Relaxed surfaces of K2UW2O10 (Pnma)

Miller indices refer to the conventional cell with roughly a = 8.6 Å, b = 7.6 Å, c = 13.9 Å. A slab's termination, or an adsorbate's site, needn't be the most stable one. Unless it was free, the lattice is the bulk crystal's, which may come from another functional.

A (001) slab with H added as an adsorbate (1 H, 8 K, 40 O, 4 U and 8 W atoms, net moment 1 μB), relaxed in r2SCAN with the first 19 atoms held:
61
Lattice="7.6046 0 0 0 8.6107 0 0 0 28.7741" pbc="T T F"
O 0.173 1.429 6.773
O 3.572 1.415 6.765
K 5.676 7.535 6.904
K 1.887 6.955 6.95
O 1.894 4.484 7.772
O 5.699 5.099 7.821
O 5.675 1.132 8.449
W 7.538 1.247 8.469
W 3.716 1.256 8.472
O 0.178 8.007 8.502
O 3.616 8.007 8.507
O 1.88 1.608 8.948
O 4.013 3.039 9.176
O 7.379 3.045 9.191
U 1.892 4.045 9.521
U 5.701 4.6 9.562
O 0.219 5.602 9.843
O 3.577 5.607 9.854
O 5.711 7.015 10.19
O 3.993 0.603 10.647
O 7.393 0.599 10.64
W 0.078 7.404 10.622
W 3.877 7.393 10.617
O 1.921 7.502 10.638
O 1.896 3.655 11.291
O 5.699 4.178 11.316
O 3.939 7.045 12.324
O 7.482 7.032 12.316
K 5.718 1.591 12.432
K 1.933 1.218 12.626
K 1.928 5.593 13.636
K 5.718 5.984 13.907
O 3.934 2.687 14.022
O 7.496 2.694 14.023
O 1.923 8.081 14.801
O 5.685 8.609 14.951
O 4.04 4.904 15.646
W 0.083 3.103 15.703
W 3.876 3.095 15.712
O 1.924 3.251 15.697
O 7.351 4.899 15.669
O 5.715 2.708 16.171
O 0.25 1.345 16.546
O 3.542 1.351 16.568
U 1.894 8.339 16.634
U 5.701 0.312 16.726
O 7.373 7.347 16.928
O 4.04 7.349 17.009
O 1.892 5.932 17.225
O 3.631 3.767 17.827
W 3.697 5.621 17.799
W 7.527 5.621 17.79
O 0.195 3.786 17.859
O 5.681 5.501 17.933
O 5.717 0.709 18.495
O 1.822 8.549 18.737
K 1.916 2.462 19.158
H 1.516 7.776 19.246
K 5.689 3.177 19.314
O 0.302 6.047 19.425
O 3.478 5.902 19.48

A (001) slab with H added as an adsorbate (1 H, 8 K, 40 O, 4 U and 8 W atoms, net moment 1 μB), relaxed in r2SCAN with the first 19 atoms held:
61
Lattice="7.6046 0 0 0 8.6107 0 0 0 28.7741" pbc="T T F"
O 0.173 1.429 6.773
O 3.572 1.415 6.765
K 5.676 7.535 6.904
K 1.887 6.955 6.95
O 1.894 4.484 7.772
O 5.699 5.099 7.821
O 5.675 1.132 8.449
W 7.538 1.247 8.469
W 3.716 1.256 8.472
O 0.178 8.007 8.502
O 3.616 8.007 8.507
O 1.88 1.608 8.948
O 4.013 3.039 9.176
O 7.379 3.045 9.191
U 1.892 4.045 9.521
U 5.701 4.6 9.562
O 0.219 5.602 9.843
O 3.577 5.607 9.854
O 5.711 7.015 10.19
O 7.397 0.6 10.642
W 0.077 7.403 10.624
W 3.876 7.393 10.62
O 1.921 7.499 10.644
O 3.99 0.603 10.651
O 1.896 3.649 11.289
O 5.699 4.174 11.313
O 3.938 7.046 12.328
O 7.476 7.033 12.317
K 5.728 1.553 12.445
K 1.925 1.242 12.655
K 1.92 5.549 13.592
K 5.709 5.779 13.798
O 3.976 2.928 13.868
O 7.47 2.893 13.9
O 5.737 8.429 14.912
O 1.912 7.864 15.02
W 3.877 3.099 15.597
W 0.092 3.177 15.612
O 1.938 3.313 15.551
O 7.406 4.995 15.682
O 4.009 4.956 15.784
O 5.725 2.78 16.015
O 3.567 1.332 16.226
O 0.276 1.365 16.296
U 5.777 0.385 16.639
U 1.864 8.384 16.769
O 7.36 7.345 17.18
O 1.924 5.88 17.412
O 4.066 7.425 17.497
O 0.175 3.69 17.739
O 3.568 3.534 17.814
W 7.51 5.547 17.82
W 3.684 5.342 17.87
O 5.638 5.365 17.888
O 5.723 0.913 18.397
H 4.09 7.795 18.392
O 1.912 0.339 18.511
K 1.773 2.752 19.472
K 5.723 3.231 19.482
O 0.165 5.645 19.531
O 3.567 5.472 19.597

A (001) slab with H added as an adsorbate (1 H, 8 K, 40 O, 4 U and 8 W atoms, net moment 1 μB), relaxed in r2SCAN with the first 19 atoms held:
61
Lattice="7.6046 0 0 0 8.6107 0 0 0 28.7741" pbc="T T F"
O 0.173 1.429 6.773
O 3.572 1.415 6.765
K 5.676 7.535 6.904
K 1.887 6.955 6.95
O 1.894 4.484 7.772
O 5.699 5.099 7.821
O 5.675 1.132 8.449
W 7.538 1.247 8.469
W 3.716 1.256 8.472
O 0.178 8.007 8.502
O 3.616 8.007 8.507
O 1.88 1.608 8.948
O 4.013 3.039 9.176
O 7.379 3.045 9.191
U 1.892 4.045 9.521
U 5.701 4.6 9.562
O 0.219 5.602 9.843
O 3.577 5.607 9.854
O 5.711 7.015 10.19
O 7.388 0.599 10.647
W 0.079 7.404 10.624
W 3.877 7.394 10.616
O 1.921 7.508 10.63
O 3.996 0.605 10.652
O 1.897 3.647 11.289
O 5.697 4.179 11.315
O 3.927 7.039 12.322
O 7.495 7.024 12.317
K 5.714 1.604 12.463
K 1.939 1.218 12.631
K 1.946 5.486 13.575
K 5.711 5.895 13.842
O 3.886 2.822 13.96
O 7.497 2.862 13.973
O 1.941 7.93 14.871
O 5.629 8.531 14.893
W 0.121 3.072 15.692
W 3.903 3.113 15.683
O 1.912 3.356 15.667
O 4.047 4.951 15.708
O 7.312 4.977 15.757
O 5.717 2.731 16.053
O 0.269 1.325 16.353
O 3.481 1.374 16.406
U 5.645 0.331 16.666
U 1.909 8.281 16.663
O 7.301 7.299 16.989
O 4.058 7.295 17.119
O 1.843 5.85 17.209
W 7.393 5.543 17.632
O 0.097 3.68 17.775
O 3.658 3.706 17.797
W 3.593 5.576 17.781
O 5.661 5.454 18.097
O 1.845 0.025 18.448
O 5.686 0.813 18.428
K 1.878 2.479 19.126
K 5.654 3.172 19.409
O 0.412 5.824 19.415
O 3.291 5.769 19.485
H 1.352 6.009 19.598

A (001) slab (8 K, 40 O, 4 U and 8 W atoms), relaxed in r2SCAN with the first 19 atoms held:
60
Lattice="7.6046 0 0 0 8.6107 0 0 0 28.7741" pbc="T T F"
O 0.173 1.429 6.773
O 3.572 1.415 6.765
K 5.676 7.535 6.904
K 1.887 6.955 6.95
O 1.894 4.484 7.772
O 5.699 5.099 7.821
O 5.675 1.132 8.449
W 7.538 1.247 8.469
W 3.716 1.256 8.472
O 0.178 8.007 8.502
O 3.616 8.007 8.507
O 1.88 1.608 8.948
O 4.013 3.039 9.176
O 7.379 3.045 9.191
U 1.892 4.045 9.521
U 5.701 4.6 9.562
O 0.219 5.602 9.843
O 3.577 5.607 9.854
O 5.711 7.015 10.19
O 3.99 0.604 10.646
O 7.394 0.6 10.639
W 0.078 7.404 10.622
W 3.874 7.394 10.617
O 1.921 7.503 10.632
O 1.896 3.654 11.289
O 5.698 4.176 11.314
O 7.49 7.038 12.318
O 3.929 7.053 12.327
K 5.713 1.551 12.441
K 1.921 1.238 12.641
K 1.921 5.546 13.635
K 5.714 5.839 13.809
O 3.933 2.765 13.933
O 7.477 2.751 13.942
O 5.695 8.479 14.945
O 1.892 7.963 14.983
W 0.078 3.11 15.639
W 3.876 3.098 15.646
O 1.918 3.207 15.619
O 3.987 4.921 15.621
O 7.392 4.917 15.627
O 5.708 2.719 16.075
O 0.215 1.304 16.406
O 3.574 1.309 16.397
U 5.698 0.3 16.696
U 1.888 8.364 16.749
O 4.008 7.354 17.098
O 7.375 7.36 17.083
O 1.875 5.923 17.317
O 0.176 3.705 17.757
O 3.606 3.705 17.75
O 5.67 5.44 17.816
W 3.71 5.567 17.789
W 7.532 5.558 17.793
O 5.696 0.804 18.434
O 1.889 0.211 18.494
K 1.88 2.685 19.335
K 5.671 3.237 19.357
O 0.171 5.727 19.491
O 3.565 5.713 19.498
